Relaxed surfaces of CdPbF6 (R-3)

Miller indices refer to the conventional cell with roughly a = 5.4 Å, c = 15.1 Å. A slab's termination, or an adsorbate's site, needn't be the most stable one. Unless it was free, the lattice is the bulk crystal's, which may come from another functional.

A (01-12) slab (3 Cd, 18 F and 3 Pb atoms), relaxed in r2SCAN:
24
Lattice="5.3085 0 0 0 5.96 0 0 0 26.0965" pbc="T T F"
F 4.577 0.357 7.21
F 1.039 2.399 8.472
F 1.801 5.488 8.557
Pb 0.062 0.611 9.019
Cd 2.683 3.62 9.208
F 3.719 1.77 9.626
F 4.493 4.759 9.657
F 0.765 0.897 10.954
F 1.779 3.929 11.198
F 3.549 0.023 12.43
F 4.299 3.107 12.424
Cd 0 1.232 13.048
Pb 2.654 4.212 13.048
F 1.76 2.44 13.666
F 1.009 5.316 13.672
F 3.53 4.494 14.898
F 4.544 1.566 15.143
F 0.815 3.664 16.44
F 1.589 0.694 16.47
Cd 2.625 4.804 16.888
Pb 5.246 1.852 17.078
F 3.508 2.935 17.54
F 4.27 0.064 17.624
F 0.731 2.107 18.887

A (0001) slab (6 Cd, 36 F and 6 Pb atoms), relaxed in r2SCAN:
48
Lattice="5.3085 0 0 0 9.1946 0 0 0 29.7546" pbc="T T F"
F 1.356 6.027 8.447
F 1.734 0.591 8.532
F 4.257 1.595 8.565
F 4.236 7.289 8.747
F 1.242 3.375 8.822
F 3.85 4.152 9.093
Cd 5.242 9.066 9.522
Pb 2.598 2.145 9.651
Pb 5.159 5.647 9.686
F 3.354 0.239 10.76
F 0.818 7.444 10.791
F 0.883 1.557 10.914
F 3.725 6.072 11.149
F 0.833 4.585 11.184
F 3.362 2.911 11.399
Cd 2.594 7.688 12.146
Cd 0.03 2.981 12.448
F 1.528 9.161 13.452
F 1.932 6.044 13.557
F 4.283 7.919 13.595
F 4.378 4.503 13.738
F 4.424 1.544 13.835
F 1.78 3.073 13.766
Pb 0 0 14.877
Pb 2.654 4.597 14.877
F 0.884 7.65 15.92
F 0.931 4.692 16.016
F 3.528 6.121 15.989
F 1.025 1.276 16.16
F 3.377 3.151 16.198
F 3.781 0.034 16.303
Cd 5.279 6.214 17.307
Cd 2.714 1.507 17.608
F 1.947 6.284 18.355
F 1.583 3.122 18.606
F 4.476 4.609 18.57
F 4.425 7.637 18.84
F 4.491 1.751 18.963
F 1.954 8.956 18.995
Pb 0.149 3.548 20.068
Pb 2.71 7.05 20.104
Cd 0.067 0.128 20.233
F 1.458 5.042 20.662
F 4.067 5.82 20.932
F 1.073 1.906 21.007
F 1.051 7.599 21.19
F 3.574 8.603 21.223
F 3.953 3.168 21.308

A (11-26) slab (6 Cd, 36 F and 6 Pb atoms), relaxed in r2SCAN:
48
Lattice="7.9813 0 0 -3.5308 8.4897 0 0 0 26.6068" pbc="T T F"
F 0.841 6.62 7.207
F 2.073 3.794 7.415
F 3.607 6.04 8.328
Pb 1.559 5.336 8.569
F -0.52 4.821 8.921
Cd -2.362 5.837 8.872
F -1.702 7.868 9.013
F 0.584 2.083 9.195
F 1.304 6.937 9.954
F 3.42 1.353 10.286
F 2.164 4.332 10.302
Pb 1.394 0.809 10.493
Cd 5.373 0.428 10.59
F 3.948 8.351 10.651
F 6.078 2.521 10.902
F 5.061 5.256 10.902
F -1.475 7.902 11.898
F 1.091 2.098 12.104
F -0.257 4.797 12.08
Pb 5.833 3.992 12.352
Cd 1.842 4.139 12.493
F 3.913 3.334 12.744
F 5.044 0.417 12.774
F 2.566 6.204 12.816
F 6.616 2.773 13.833
F 5.563 5.475 13.791
F 4.216 8.345 13.863
Cd -1.694 7.54 14.114
Pb 2.297 7.688 14.255
F 2.589 1.092 14.503
F 0.406 6.882 14.526
F 1.623 3.778 14.709
F 5.582 0.669 15.705
F 3.069 6.424 15.705
Cd 6.288 2.761 16.017
F 4.182 3.329 15.956
Pb 2.285 2.381 16.114
F 0.259 1.837 16.321
F -2.016 7.348 16.305
F -1.156 4.742 16.653
F 3.095 1.107 17.412
F 1.85 3.812 17.594
Cd 2.51 5.843 17.735
F 0.668 6.858 17.686
Pb -1.411 6.343 18.038
F 4.523 5.639 18.279
F -1.924 7.886 19.192
F -0.692 5.059 19.399
